Relaxed structures from a DFT study of interstitial H near the interface of SiO2 on Si(111)

They can include metastable forms and reference structures, such as a clean host or a free molecule. Learned potentials proposed many of the starting structures, and made any amorphous part.

A periodic cell (H7O85Si182, net moment 1 μB), relaxed in r2SCAN:
274
Lattice="11.5491 0 0 0 13.3358 0 -0.2515 0.7446 30.4363" pbc="T T T"
Si 9.513 3.647 0.551
Si 7.608 0.224 0.669
Si 11.384 0.289 0.696
Si 0.011 6.92 0.727
Si 3.735 6.942 0.733
Si 1.828 10.27 0.69
Si 5.58 10.337 0.684
Si 9.557 10.258 0.666
Si 1.918 3.486 0.76
Si 5.663 3.622 0.806
Si 7.596 6.875 0.839
Si 3.777 0.383 0.896
Si 7.63 2.482 1.401
Si 11.425 2.518 1.425
Si 7.564 9.181 1.356
Si 1.807 12.519 1.392
Si 1.874 5.745 1.495
Si 9.589 5.826 1.472
Si 3.727 9.162 1.513
Si 11.467 9.15 1.487
Si 5.687 12.515 1.525
Si 9.516 12.461 1.496
Si 5.643 5.837 1.575
Si 3.8 2.539 1.74
Si 7.632 2.484 3.79
Si 11.454 2.502 3.809
Si 9.572 5.813 3.83
Si 11.461 9.147 3.837
Si 7.598 9.164 3.756
Si 1.839 12.51 3.788
Si 9.529 12.483 3.845
Si 1.857 5.782 3.856
Si 5.673 5.827 3.908
Si 3.757 9.157 3.859
Si 5.678 12.505 3.881
Si 3.776 2.491 4.037
Si 1.809 1.368 4.641
Si 9.543 1.374 4.603
Si 7.632 4.707 4.593
Si 11.473 4.701 4.638
Si 1.836 8.021 4.606
Si 9.521 8.048 4.587
Si 5.696 8.062 4.623
Si 3.744 11.385 4.622
Si 7.61 11.361 4.61
Si 11.47 11.376 4.594
Si 5.733 1.377 4.668
Si 3.769 4.726 4.716
Si 1.826 1.359 7.003
Si 5.719 1.366 7.013
Si 9.547 1.371 6.967
Si 3.775 4.711 7.045
Si 7.635 4.709 6.955
Si 11.477 4.702 6.988
Si 1.847 8.028 6.961
Si 9.539 8.041 6.96
Si 5.704 8.053 6.98
Si 3.76 11.379 6.986
Si 7.622 11.361 6.97
Si 11.472 11.374 6.957
Si 9.547 3.593 7.746
Si 11.471 6.931 7.748
Si 1.834 10.247 7.744
Si 7.637 0.241 7.763
Si 11.451 0.244 7.776
Si 3.772 0.263 7.775
Si 1.843 3.586 7.776
Si 5.722 3.597 7.758
Si 3.776 6.941 7.767
Si 7.62 6.928 7.762
Si 5.694 10.27 7.764
Si 9.552 10.26 7.754
Si 3.78 0.258 10.144
Si 1.854 3.585 10.125
Si 5.736 3.591 10.104
Si 9.556 3.594 10.096
Si -0.057 6.927 10.11
Si 3.785 6.925 10.115
Si 7.628 6.927 10.13
Si 1.835 10.236 10.1
Si 5.706 10.263 10.122
Si 9.561 10.259 10.124
Si 7.635 13.572 10.116
Si 11.455 13.574 10.137
Si -0.084 2.474 10.881
Si 3.804 2.507 10.882
Si 7.651 2.458 10.881
Si 1.867 5.808 10.904
Si 5.697 5.8 10.906
Si 9.568 5.82 10.877
Si -0.083 9.132 10.938
Si 3.771 9.147 10.875
Si 7.637 9.156 10.909
Si 1.842 12.452 10.877
Si 5.71 12.476 10.925
Si 9.531 12.469 10.954
Si -0.074 2.474 13.226
Si 3.822 2.531 13.231
Si 7.67 2.451 13.23
Si 9.589 5.82 13.226
Si 3.77 9.142 13.217
Si 1.836 12.433 13.224
Si 1.885 5.804 13.269
Si 5.695 5.786 13.268
Si -0.092 9.12 13.318
Si 7.646 9.157 13.274
Si 5.713 12.475 13.294
Si 9.509 12.474 13.33
Si 1.893 1.358 13.842
Si 7.671 4.684 13.932
Si 5.722 1.391 14.013
Si -0.048 4.691 14.02
Si 1.874 8.023 14.049
Si 5.703 8.033 13.951
Si 3.773 11.347 14.021
Si 9.58 1.375 14.112
Si 9.517 8 14.124
Si -0.114 11.359 14.064
Si 3.776 4.716 14.181
Si 7.595 11.343 14.187
Si 1.935 1.333 16.127
Si 7.701 4.647 16.248
Si 5.699 8.029 16.27
Si 5.72 1.4 16.355
Si -0.013 4.701 16.37
Si 1.89 8.025 16.406
Si 3.745 11.332 16.369
Si 11.379 11.349 16.424
Si 9.612 1.396 16.507
Si 9.48 7.931 16.521
Si 3.781 4.72 16.631
Si 7.554 11.319 16.615
Si 3.806 13.572 17.032
Si 1.771 10.264 17.093
Si 0.073 13.608 17.068
Si 1.82 3.441 17.152
Si 5.809 3.625 17.156
Si 9.623 3.667 17.237
Si 7.453 6.776 17.165
Si -0.034 6.918 17.166
Si 7.612 13.635 17.166
Si 3.857 7.037 17.312
Si 5.559 10.144 17.279
Si 9.497 10.145 17.306
H 3.763 13.607 18.513
O 1.526 2.989 18.735
O 6.921 6.45 18.725
O 1.652 10.303 18.729
O 0.542 13.777 18.656
O 7.421 0.535 18.794
O 6.155 3.85 18.769
O 9.736 3.898 18.882
O 4.138 7.426 18.923
O 5.24 9.842 18.898
O 9.562 9.913 18.959
Si 1.194 1.627 19.548
Si 0.156 6.824 19.495
Si 6.57 5.148 19.655
H 1.188 5.837 19.893
Si 4.531 8.718 19.858
O 10.235 6.285 20.032
O 7.976 11.654 20.046
O 0.59 8.285 20.12
Si 1.609 9.557 20.15
Si 8.027 13.26 20.142
Si 9.527 4.822 20.207
O 2.536 1.09 20.276
O 9.538 13.775 20.348
Si 8.902 10.368 20.36
O 7.933 4.882 20.485
O 3.133 9.179 20.533
O 0.125 1.91 20.724
O 5.311 5.341 20.676
O 5.522 8.491 21.147
O 7.984 9.24 21.063
O 1.112 10.649 21.226
Si 10.634 0.896 21.434
O 10.04 10.742 21.426
O 7.191 13.74 21.405
O 4.773 1.409 21.547
O 10.178 4.178 21.523
Si 3.172 1.468 21.699
Si 6.7 9.175 22.046
Si -0.125 11.298 22.013
O -0.146 12.912 21.955
O 2.718 2.964 22.144
Si 5.18 5.501 22.278
Si 6.04 0.881 22.383
O 9.999 1.788 22.64
O 1.371 6.807 22.597
O 6.307 10.655 22.59
O 6.624 6.097 22.676
O 3.926 6.43 22.749
Si 10.435 3.346 22.865
O 2.661 13.776 22.856
H 0.588 7.223 22.961
O 5.107 4.107 23.109
O 6.654 2.029 23.329
O 0.422 3.393 23.286
O 5.565 13.016 23.329
Si 1.991 3.382 23.536
O 7.066 8.424 23.459
O -0.01 10.84 23.548
Si 2.544 6.337 23.611
Si 6.035 11.586 23.877
Si 7.002 6.906 24.005
Si 6.024 3.263 24.129
O 9.684 4.032 24.108
O 2.442 4.805 24.09
Si 2.277 0.705 24.413
O 8.411 6.353 24.615
O 2.375 2.295 24.675
O 0.751 13.617 24.683
O 7.22 4.075 24.818
O 4.821 11.05 24.796
H 9.858 13.07 24.835
O 2.295 10.876 24.928
O 7.328 11.772 24.852
Si 8.643 4.792 25.047
O 2.384 7.149 25.015
Si 0.714 10.576 24.951
O 5.781 6.612 25.058
O 0.58 9.015 25.29
O 5.091 2.751 25.359
O 3.301 13.242 25.377
Si 3.541 11.65 25.577
Si 11.097 13.049 25.607
O 0.012 11.546 26.04
Si 1.477 7.94 26.092
Si 7.519 12.005 26.445
O 9.104 4.701 26.596
Si 5.722 6.245 26.639
O 7.452 13.582 26.829
Si 5.044 3.222 26.893
O 8.932 11.356 26.901
O 10.906 13.949 26.929
O 5.747 4.666 27.021
O 0.352 7.14 26.966
O 7.056 6.947 27.166
O 2.488 8.603 27.174
O 3.749 11.424 27.17
O 4.367 6.787 27.294
O 6.352 11.276 27.26
O 3.54 3.298 27.482
O 8.307 2.523 27.744
O 5.747 2.069 27.828
O 10.839 3.112 27.804
O 10.62 9.391 27.772
Si 9.349 3.745 27.877
Si 7.233 1.368 27.966
O 1.483 1.741 28.012
Si 3.762 8.084 28.028
O 4.906 9.221 28.04
Si 5.011 10.83 28.002
Si -0.137 1.622 28.059
O 9.476 7.062 28.106
Si 10.91 7.808 28.074
Si 9.29 10.284 28.063
O 8.049 9.237 28.151
Si 7.969 7.627 28.278
Si 2.586 2.719 28.622
H 4.496 1.571 29.083
O 9.173 4.455 29.32
O 7.293 0.758 29.451
O 10.954 1.039 29.484
O 3.611 1.639 29.521
O 0.023 7.648 29.529
O 3.352 7.688 29.524
O 9.425 11.089 29.452
O 5.048 11.385 29.509
O 1.979 3.846 29.576
H 1.587 10.966 29.633
O 7.26 7.269 29.665
H 5.236 4.364 29.757

A periodic cell (H7O85Si182, net moment 1 μB), relaxed in r2SCAN:
274
Lattice="11.5491 0 0 0 13.3358 0 -0.2515 0.7446 30.4363" pbc="T T T"
Si 7.606 0.196 0.64
Si 9.533 3.618 0.555
Si 11.43 0.282 0.676
Si 1.948 3.449 0.735
Si 0.024 6.89 0.729
Si 3.747 6.921 0.733
Si 5.605 10.331 0.683
Si 9.582 10.26 0.663
Si 3.771 0.384 0.764
Si 5.666 3.592 0.81
Si 7.609 6.846 0.84
Si 1.848 10.262 0.83
Si 7.587 9.161 1.342
Si 7.638 2.456 1.387
Si 11.451 2.503 1.434
Si 1.839 12.52 1.425
Si 1.889 5.712 1.487
Si 9.602 5.8 1.48
Si 3.761 9.139 1.519
Si 11.475 9.124 1.486
Si 5.666 12.521 1.495
Si 9.537 12.469 1.469
Si 5.653 5.809 1.577
Si 3.811 2.492 1.744
Si 7.614 9.151 3.748
Si 7.641 2.464 3.781
Si 11.467 2.488 3.814
Si 1.868 5.767 3.85
Si 9.58 5.796 3.838
Si 11.466 9.13 3.842
Si 1.842 12.499 3.806
Si 9.544 12.474 3.825
Si 5.681 5.814 3.909
Si 3.779 9.14 3.868
Si 5.686 12.493 3.851
Si 3.787 2.48 4.035
Si 9.55 1.363 4.607
Si 7.636 4.688 4.598
Si 11.483 4.688 4.647
Si 1.846 8.01 4.606
Si 5.714 8.048 4.638
Si 9.524 8.031 4.601
Si 3.755 11.377 4.623
Si 7.615 11.357 4.596
Si 11.473 11.365 4.601
Si 1.82 1.361 4.663
Si 5.738 1.36 4.671
Si 3.774 4.712 4.725
Si 1.831 1.355 7.02
Si 5.726 1.355 7.016
Si 9.551 1.362 6.971
Si 7.638 4.698 6.961
Si 11.483 4.695 6.997
Si 1.853 8.02 6.964
Si 5.714 8.044 6.993
Si 9.54 8.031 6.973
Si 3.767 11.371 6.988
Si 7.628 11.355 6.962
Si 11.471 11.364 6.963
Si 3.779 4.705 7.053
Si 7.64 0.233 7.774
Si 11.453 0.238 7.789
Si 3.777 0.256 7.788
Si 1.846 3.583 7.796
Si 5.723 3.587 7.77
Si 9.55 3.585 7.757
Si 3.78 6.935 7.78
Si 7.624 6.916 7.781
Si 11.474 6.925 7.761
Si 1.836 10.242 7.75
Si 5.7 10.265 7.772
Si 9.55 10.253 7.766
Si 1.852 3.585 10.143
Si 5.733 3.587 10.115
Si 9.554 3.591 10.107
Si -0.059 6.926 10.123
Si 3.783 6.924 10.128
Si 7.626 6.923 10.147
Si 1.833 10.235 10.107
Si 5.706 10.263 10.132
Si 9.556 10.258 10.136
Si 7.634 13.569 10.127
Si 11.452 13.572 10.149
Si 3.78 0.256 10.156
Si -0.088 2.473 10.897
Si 3.801 2.505 10.899
Si 7.648 2.456 10.896
Si 1.864 5.809 10.922
Si 5.693 5.798 10.922
Si 9.566 5.817 10.893
Si 3.768 9.149 10.886
Si 7.633 9.155 10.925
Si 1.839 12.451 10.891
Si 5.709 12.476 10.942
Si -0.086 9.133 10.95
Si 9.528 12.468 10.971
Si -0.08 2.475 13.242
Si 3.818 2.532 13.246
Si 7.666 2.452 13.245
Si 9.586 5.822 13.241
Si 3.765 9.146 13.227
Si 1.833 12.435 13.237
Si 1.88 5.807 13.285
Si 5.69 5.787 13.283
Si -0.096 9.124 13.33
Si 7.641 9.16 13.289
Si 5.71 12.477 13.309
Si 9.505 12.477 13.347
Si 1.888 1.36 13.857
Si 7.667 4.686 13.947
Si 5.718 1.394 14.032
Si -0.052 4.693 14.037
Si 5.697 8.036 13.962
Si 3.769 11.35 14.035
Si 9.574 1.377 14.131
Si 1.869 8.026 14.063
Si 9.513 8.003 14.138
Si -0.117 11.362 14.079
Si 3.771 4.718 14.197
Si 7.591 11.346 14.205
Si 1.929 1.338 16.141
Si 7.698 4.652 16.261
Si 5.693 8.036 16.279
Si 5.715 1.405 16.375
Si -0.018 4.707 16.386
Si 1.884 8.029 16.418
Si 3.741 11.338 16.383
Si 11.377 11.355 16.438
Si 9.606 1.401 16.526
Si 9.478 7.938 16.534
Si 3.775 4.725 16.646
Si 7.55 11.326 16.632
Si 3.799 13.577 17.046
Si 1.769 10.268 17.106
Si 0.068 13.614 17.083
Si 1.814 3.445 17.167
Si 5.805 3.633 17.17
Si 7.45 6.784 17.17
Si -0.039 6.923 17.183
Si 7.606 13.641 17.189
Si 9.618 3.672 17.256
Si 3.852 7.043 17.323
Si 5.556 10.149 17.293
Si 9.495 10.152 17.32
H 3.754 13.61 18.526
O 1.521 2.992 18.745
O 6.918 6.464 18.725
O 1.658 10.304 18.739
O 0.54 13.783 18.666
O 7.416 0.541 18.814
O 6.154 3.863 18.777
O 9.735 3.905 18.897
O 4.132 7.434 18.929
O 5.237 9.845 18.907
O 9.566 9.924 18.968
Si 0.16 6.827 19.514
Si 1.192 1.63 19.565
Si 6.566 5.166 19.663
H 1.198 5.842 19.898
Si 4.532 8.72 19.872
O 10.241 6.286 20.049
O 0.593 8.29 20.127
O 7.98 11.663 20.057
Si 9.524 4.827 20.226
Si 1.612 9.563 20.165
Si 8.028 13.27 20.165
O 2.535 1.089 20.282
Si 8.904 10.376 20.373
O 9.538 13.787 20.359
O 7.93 4.899 20.486
O 3.136 9.183 20.547
O 0.121 1.917 20.734
O 5.304 5.371 20.67
O 5.53 8.483 21.149
O 7.987 9.24 21.059
O 1.113 10.659 21.231
O 10.044 10.745 21.436
O 7.199 13.753 21.43
Si 10.633 0.903 21.451
O 4.774 1.392 21.542
O 10.159 4.179 21.544
Si 3.175 1.464 21.708
Si -0.123 11.303 22.028
O -0.147 12.916 21.961
O 2.724 2.961 22.146
Si 6.708 9.168 22.052
Si 5.181 5.519 22.278
Si 6.031 0.876 22.402
O 1.369 6.809 22.597
O 6.305 10.646 22.584
O 10.003 1.792 22.658
O 6.628 6.111 22.67
O 3.927 6.448 22.747
Si 10.438 3.351 22.889
O 2.663 13.772 22.86
H 0.585 7.214 22.973
O 5.111 4.113 23.075
O 0.431 3.409 23.275
O 5.563 12.996 23.33
O 6.616 2.021 23.363
Si 1.999 3.385 23.54
O 7.089 8.423 23.461
Si 2.546 6.344 23.612
O -0.004 10.836 23.555
Si 6.035 11.569 23.881
Si 7.012 6.904 24.01
Si 5.994 3.279 24.137
O 9.699 4.031 24.14
O 2.453 4.81 24.085
Si 2.281 0.703 24.421
O 8.415 6.345 24.627
O 2.37 2.293 24.674
O 0.756 13.606 24.677
O 7.219 4.074 24.794
O 4.817 11.033 24.79
O 7.336 11.742 24.846
H 9.857 13.093 24.849
O 2.379 7.162 25.01
Si 0.707 10.583 24.97
O 2.29 10.874 24.952
Si 8.636 4.78 25.064
O 5.783 6.617 25.05
O 0.569 9.022 25.31
O 5.035 2.837 25.359
O 3.31 13.236 25.374
Si 3.548 11.646 25.582
Si 11.099 13.072 25.619
O -0.008 11.557 26.043
Si 1.473 7.941 26.098
Si 7.544 11.972 26.439
O 9.067 4.676 26.619
Si 5.728 6.262 26.636
O 7.517 13.54 26.824
Si 5.088 3.244 26.923
O 8.946 11.295 26.889
O 10.923 13.991 26.925
O 5.802 4.698 27.029
O 0.352 7.124 26.962
O 7.035 7.029 27.153
O 2.477 8.599 27.189
O 3.775 11.415 27.17
O 4.356 6.787 27.276
O 6.375 11.241 27.252
O 3.626 3.319 27.581
O 5.903 2.114 27.728
O 8.468 2.422 27.796
O 10.917 3.173 27.79
O 10.637 9.37 27.797
Si 7.299 1.345 27.95
O 1.546 1.792 27.897
Si 9.401 3.724 27.887
Si -0.054 1.676 28.024
Si 3.761 8.075 28.026
O 4.908 9.207 28.044
Si 5.032 10.815 27.999
O 9.47 7.048 28.086
Si 10.911 7.78 28.074
Si 9.314 10.271 28.085
Si 7.971 7.623 28.291
O 8.073 9.235 28.253
H 1.075 12.096 28.393
H 1.707 12.486 28.398
Si 2.675 2.637 28.682
O 9.204 4.441 29.331
O 7.323 14.052 29.436
O 11.062 1.099 29.471
O 0.015 7.599 29.533
O 3.365 7.671 29.527
O 9.475 11.112 29.453
O 5.082 11.354 29.512
O 3.492 1.565 29.598
O 1.978 3.814 29.574
O 7.275 7.21 29.673
H 5.25 4.357 29.765

A periodic cell (H7O85Si182, charge -1), relaxed in r2SCAN:
274
Lattice="11.5491 0 0 0 13.3358 0 -0.2515 0.7446 30.4363" pbc="T T T"
Si 9.58 3.61 0.518
Si 7.587 0.208 0.636
Si 11.35 0.333 0.677
Si 3.724 0.425 0.724
Si 1.938 3.481 0.746
Si 0.016 6.918 0.736
Si 3.742 6.937 0.737
Si 1.84 10.286 0.688
Si 9.579 10.285 0.671
Si 5.593 10.357 0.684
Si 5.669 3.605 0.809
Si 7.603 6.859 0.836
Si 7.579 9.18 1.329
Si 1.79 12.545 1.349
Si 7.656 2.478 1.357
Si 11.461 2.524 1.487
Si 1.878 5.738 1.497
Si 9.598 5.8 1.455
Si 3.738 9.166 1.502
Si 11.482 9.155 1.48
Si 9.503 12.484 1.498
Si 5.626 12.558 1.471
Si 5.648 5.821 1.575
Si 3.806 2.516 1.738
Si 7.606 9.173 3.735
Si 1.821 12.518 3.746
Si 7.641 2.485 3.757
Si 11.466 2.52 3.843
Si 9.576 5.814 3.816
Si 3.763 9.168 3.848
Si 11.467 9.158 3.83
Si 5.666 12.518 3.83
Si 9.522 12.491 3.841
Si 1.861 5.793 3.856
Si 5.675 5.832 3.906
Si 3.781 2.499 4.027
Si 1.816 1.368 4.648
Si 9.542 1.385 4.609
Si 7.634 4.706 4.586
Si 1.84 8.034 4.608
Si 5.7 8.073 4.618
Si 9.523 8.053 4.578
Si 3.732 11.406 4.603
Si 7.591 11.377 4.594
Si 11.465 11.391 4.594
Si 5.736 1.382 4.657
Si 3.768 4.729 4.721
Si 11.475 4.719 4.658
Si 7.634 4.715 6.95
Si 1.829 1.364 7.006
Si 5.723 1.372 7.004
Si 9.542 1.38 6.97
Si 3.774 4.721 7.048
Si 11.477 4.72 7.002
Si 1.847 8.041 6.963
Si 9.537 8.05 6.954
Si 5.705 8.064 6.977
Si 3.755 11.391 6.971
Si 7.613 11.371 6.958
Si 11.466 11.383 6.955
Si 1.829 10.262 7.748
Si 7.633 0.249 7.771
Si 3.774 0.272 7.781
Si 11.448 0.255 7.783
Si 1.84 3.594 7.785
Si 5.72 3.603 7.762
Si 9.544 3.603 7.756
Si 7.618 6.936 7.763
Si 11.468 6.948 7.761
Si 3.775 6.952 7.773
Si 5.686 10.282 7.765
Si 9.542 10.271 7.754
Si 7.63 0.247 10.123
Si 11.449 0.25 10.143
Si 3.778 0.269 10.149
Si 1.85 3.595 10.133
Si 5.732 3.6 10.107
Si 9.55 3.606 10.105
Si -0.063 6.944 10.12
Si 3.781 6.938 10.12
Si 7.623 6.938 10.132
Si 1.829 10.25 10.104
Si 5.699 10.276 10.125
Si 9.552 10.271 10.125
Si 3.8 2.518 10.893
Si 7.645 2.469 10.894
Si 11.457 2.485 10.893
Si 1.861 5.82 10.912
Si 5.692 5.811 10.914
Si 9.561 5.833 10.889
Si -0.091 9.149 10.948
Si 3.764 9.161 10.884
Si 7.629 9.169 10.917
Si 1.837 12.465 10.888
Si 5.705 12.488 10.939
Si 9.525 12.48 10.966
Si -0.081 2.484 13.236
Si 3.821 2.541 13.241
Si 7.666 2.462 13.244
Si 9.584 5.834 13.236
Si 3.765 9.155 13.224
Si 1.833 12.444 13.235
Si 1.88 5.815 13.274
Si 5.691 5.797 13.275
Si -0.097 9.135 13.328
Si 7.64 9.17 13.283
Si 5.709 12.487 13.306
Si 9.506 12.485 13.343
Si 1.889 1.371 13.85
Si 7.666 4.696 13.945
Si 5.72 1.403 14.033
Si -0.053 4.703 14.028
Si 5.697 8.045 13.959
Si 3.77 11.358 14.033
Si 9.574 1.384 14.13
Si 1.868 8.033 14.057
Si 9.512 8.014 14.139
Si -0.117 11.372 14.081
Si 3.771 4.728 14.19
Si 7.59 11.355 14.202
Si 1.933 1.344 16.133
Si 7.699 4.657 16.259
Si 5.697 8.039 16.277
Si 5.721 1.41 16.378
Si -0.015 4.712 16.376
Si 1.887 8.031 16.411
Si 3.746 11.34 16.38
Si 11.38 11.359 16.441
Si 9.61 1.401 16.527
Si 9.479 7.945 16.537
Si 3.777 4.73 16.639
Si 7.549 11.332 16.629
Si 3.802 13.581 17.041
Si 1.775 10.268 17.101
Si 0.078 13.618 17.082
Si 1.817 3.45 17.16
Si 5.806 3.639 17.17
Si 9.623 3.675 17.245
Si 7.452 6.787 17.175
Si -0.036 6.926 17.179
Si 7.61 13.644 17.199
Si 3.857 7.046 17.321
Si 5.559 10.149 17.296
Si 9.492 10.162 17.323
H 3.752 13.614 18.52
O 1.524 2.998 18.736
O 6.917 6.467 18.728
O 1.681 10.293 18.733
O 0.571 13.783 18.657
O 7.421 0.534 18.823
O 6.151 3.872 18.776
O 9.744 3.907 18.882
O 4.141 7.43 18.926
O 5.247 9.838 18.909
O 9.549 9.946 18.968
Si 0.17 6.823 19.51
Si 1.215 1.632 19.562
Si 6.57 5.167 19.67
H 1.208 5.836 19.887
Si 4.548 8.71 19.879
O 10.251 6.283 20.04
O 0.606 8.286 20.118
O 7.969 11.673 20.1
Si 9.537 4.821 20.22
Si 1.627 9.557 20.163
Si 8.037 13.283 20.185
O 2.568 1.109 20.268
O 9.558 13.78 20.346
Si 8.901 10.383 20.388
O 7.943 4.895 20.475
O 3.15 9.175 20.548
O 0.14 1.906 20.726
O 5.32 5.368 20.687
O 5.547 8.466 21.15
O 7.995 9.232 21.061
O 1.124 10.658 21.215
Si 10.651 0.893 21.446
O 10.057 10.737 21.432
O 7.231 13.812 21.445
O 4.798 1.404 21.542
O 10.179 4.161 21.521
Si 3.198 1.474 21.706
O -0.131 12.903 21.945
Si -0.108 11.292 22.028
O 2.747 2.972 22.137
Si 6.725 9.143 22.068
Si 5.21 5.505 22.302
Si 6.039 0.877 22.421
O 10.017 1.785 22.644
O 1.407 6.823 22.595
O 6.314 10.611 22.606
O 6.664 6.092 22.679
O 3.958 6.439 22.77
O 2.675 13.774 22.84
Si 10.454 3.344 22.88
H 0.626 7.23 22.977
O 5.149 4.097 23.09
O 0.45 3.407 23.243
O 5.56 12.958 23.284
O 6.591 1.985 23.439
Si 2.013 3.379 23.536
O 7.123 8.392 23.467
O 0.019 10.8 23.541
Si 2.568 6.339 23.625
Si 6.034 11.554 23.89
Si 7.051 6.873 24.028
O 9.711 4.035 24.108
O 2.462 4.805 24.082
Si 6.01 3.279 24.189
Si 2.275 0.69 24.408
O 0.761 13.568 24.634
O 2.381 2.28 24.655
O 8.446 6.321 24.656
H 9.88 12.96 24.674
O 7.259 4.054 24.82
O 4.815 11.024 24.797
O 7.327 11.753 24.855
O 2.382 7.151 25.022
Si 0.708 10.582 24.977
O 2.293 10.862 24.952
Si 8.684 4.753 25.103
O 5.81 6.588 25.056
O 0.577 9.017 25.314
O 3.322 13.229 25.346
O 5.028 2.905 25.409
Si 11.051 13.063 25.549
Si 3.542 11.645 25.585
O -0.019 11.56 26.026
Si 1.476 7.938 26.108
Si 7.533 11.992 26.451
O 9.17 4.64 26.628
O 10.734 0.729 26.738
Si 5.768 6.273 26.654
O 7.482 13.557 26.831
O 8.934 11.312 26.899
Si 5.106 3.295 26.982
O 0.351 7.134 26.978
O 5.889 4.722 27.076
O 7.051 7.102 27.137
O 2.489 8.59 27.192
O 3.76 11.416 27.174
O 4.386 6.793 27.28
O 6.364 11.243 27.252
O 3.666 3.478 27.65
O 10.953 2.97 27.73
O 1.57 1.958 27.774
O 5.851 2.099 27.759
O 8.376 2.492 27.81
O 10.637 9.389 27.798
Si 9.527 3.619 27.872
Si 0.032 1.351 28.046
Si 7.276 1.367 27.96
Si 3.773 8.072 28.032
Si 5.021 10.827 28.002
O 9.47 7.071 28.113
Si 10.912 7.8 28.084
O 4.904 9.219 28.064
Si 9.326 10.303 28.098
Si 7.976 7.657 28.304
O 8.086 9.268 28.3
H 0.63 13.319 28.407
Si 2.633 2.734 28.644
O 9.341 4.409 29.311
O 7.309 14.044 29.441
O 0.025 7.637 29.544
O 3.37 7.665 29.532
O 9.49 11.145 29.466
O 5.071 11.373 29.513
O 10.782 1.359 29.552
O 3.445 1.656 29.587
O 1.956 3.896 29.59
H 1.605 10.935 29.637
O 7.255 7.223 29.669
H 5.243 4.389 29.768
